Relaxed structures: Y2C3N6

The amount of Mn in Y2C3N6 was varied, by putting it in place of one Y atom in cells of 44 and 22 atoms. In each cell the atoms and the lattice relaxed.

Mn substituting for Y in Y2C3N6 (C2/m), 12.5% Mn, spin-polarized, relaxed in r2SCAN:
44
Lattice="-6.5532 1.8909 -4.9964 7.2162 5.6031 -0.2374 0.631 -7.4043 -5.1087" pbc="T T T"
C 1.417 0.148 -10.006
C -3.428 -3.589 -9.823
N -1 -1.736 -9.546
N 1.483 0.161 -8.762
N -3.312 -3.651 -8.599
Y -0.909 -3.636 -8.101
Y -0.91 0.053 -7.975
Mn 3.196 0.071 -7.621
Y -4.368 -1.901 -7.321
N -1.994 -5.483 -6.771
N -1.942 -1.865 -6.789
N -1.85 1.973 -6.827
N 0.693 3.794 -6.504
N 0.67 -3.699 -6.444
N 2.904 1.633 -6.201
N 0.308 -0.066 -6.114
N 3 -1.732 -5.996
N -4.187 0.011 -5.764
C 5.377 0.049 -5.774
C -1.845 -1.828 -5.557
C -1.729 1.912 -5.594
C 0.678 3.803 -5.281
C 0.628 -3.699 -5.222
C 3.005 1.706 -4.987
C 0.459 -0.051 -4.933
C 3.057 -1.782 -4.79
N 5.521 -0.02 -4.585
C -4.131 0.123 -4.569
N -1.674 1.856 -4.39
N -1.812 -1.792 -4.349
N 0.659 3.819 -4.062
N 0.583 -3.707 -4.004
N 3.144 1.825 -3.762
N 0.566 -0.03 -3.692
N 3.198 5.817 -3.569
N 3.161 -1.843 -3.549
Y 5.62 1.911 -3.16
Y -1.537 0.032 -2.77
Y 2.22 3.84 -2.373
Y 2.252 0.023 -2.254
N 4.693 3.765 -1.875
N 0.002 0.054 -0.873
N 2.425 1.977 -0.926
C 4.827 3.773 -0.643

Mn substituting for Y in Y2C3N6 (C2/m), 12.5% Mn, spin-polarized, relaxed in PBEsol:
44
Lattice="-6.494 1.8741 -5.0167 7.1277 5.554 -0.2076 0.6019 -7.3386 -5.0986" pbc="T T T"
C 1.364 0.155 -9.999
C -3.423 -3.557 -9.813
N -1.021 -1.725 -9.536
N 1.457 0.163 -8.752
N -3.301 -3.625 -8.583
Y -0.928 -3.605 -8.091
Y -0.937 0.053 -7.977
Mn 3.125 0.092 -7.608
Y -4.344 -1.884 -7.322
N -2.017 -5.428 -6.783
N -1.949 -1.849 -6.797
N -1.862 1.957 -6.838
N 0.647 3.759 -6.496
N 0.63 -3.674 -6.436
N 2.834 1.592 -6.182
N 0.262 -0.067 -6.124
N 2.934 -1.735 -5.964
N -4.166 0.004 -5.768
C 5.276 0.052 -5.751
C -1.842 -1.806 -5.559
C -1.727 1.892 -5.6
C 0.647 3.773 -5.269
C 0.603 -3.672 -5.209
C 2.946 1.679 -4.963
C 0.432 -0.053 -4.938
C 3.001 -1.776 -4.754
N 5.437 -0.018 -4.558
C -4.101 0.128 -4.569
N -1.66 1.838 -4.39
N -1.803 -1.768 -4.345
N 0.571 -3.678 -3.984
N 0.645 3.793 -4.044
N 0.557 -0.031 -3.694
N 3.091 1.813 -3.734
N 3.112 -1.83 -3.505
N 3.147 5.788 -3.533
Y 5.538 1.895 -3.134
Y -1.534 0.038 -2.773
Y 2.19 3.81 -2.362
Y 2.207 0.022 -2.234
N 4.622 3.733 -1.864
N -0.014 0.061 -0.892
N 2.39 1.964 -0.911
C 4.765 3.738 -0.627

Mn substituting for Y in Y2C3N6 (C2/m), 25% Mn, spin-polarized, relaxed in r2SCAN:
22
Lattice="0.746 -3.6798 -5.1646 -0.7449 -3.6565 5.1478 -7.2385 1.8353 0.3254" pbc="T T T"
C 0.554 -3.613 -4.97
N -6.627 -1.802 -3.406
Y -1.509 -3.683 -2.787
Y -4.949 -1.84 -1.981
N -2.496 -1.859 -1.606
N 0.024 -3.702 -0.947
N -4.865 -3.851 -0.711
N -4.896 0.18 -0.709
C -2.502 -5.513 -0.412
C -2.384 -1.844 -0.374
C -4.801 -3.769 0.495
C -4.823 0.094 0.497
C -7.125 -1.862 0.588
N -2.384 -5.505 0.781
N -2.339 -1.836 0.83
N -4.692 -3.664 1.731
N -4.707 -0.015 1.732
N -7.085 -1.856 1.831
Y -2.229 -3.675 2.304
Mn -5.35 -1.833 2.848
N -3.387 -1.834 3.513
N -1.04 -3.56 4.156

Mn substituting for Y in Y2C3N6 (C2/m), 25% Mn, spin-polarized, relaxed in PBEsol:
22
Lattice="0.715 -3.6407 -5.1446 -0.7148 -3.6157 5.1264 -7.1576 1.8147 0.2932" pbc="T T T"
C 0.523 -3.573 -4.959
N -6.556 -1.781 -3.423
Y -1.505 -3.646 -2.778
Y -4.916 -1.821 -1.981
N -2.493 -1.835 -1.628
N 0.021 -3.66 -0.951
N -4.821 -3.839 -0.739
N -4.851 0.204 -0.732
C -2.474 -5.464 -0.426
C -2.358 -1.815 -0.392
C -4.748 -3.738 0.473
C -4.767 0.102 0.48
C -7.036 -1.84 0.558
N -2.349 -5.454 0.772
N -2.293 -1.807 0.818
N -4.634 -3.608 1.713
N -4.645 -0.031 1.719
N -6.977 -1.834 1.805
Y -2.199 -3.633 2.274
Mn -5.278 -1.815 2.834
N -3.342 -1.821 3.475
N -1.034 -3.52 4.122
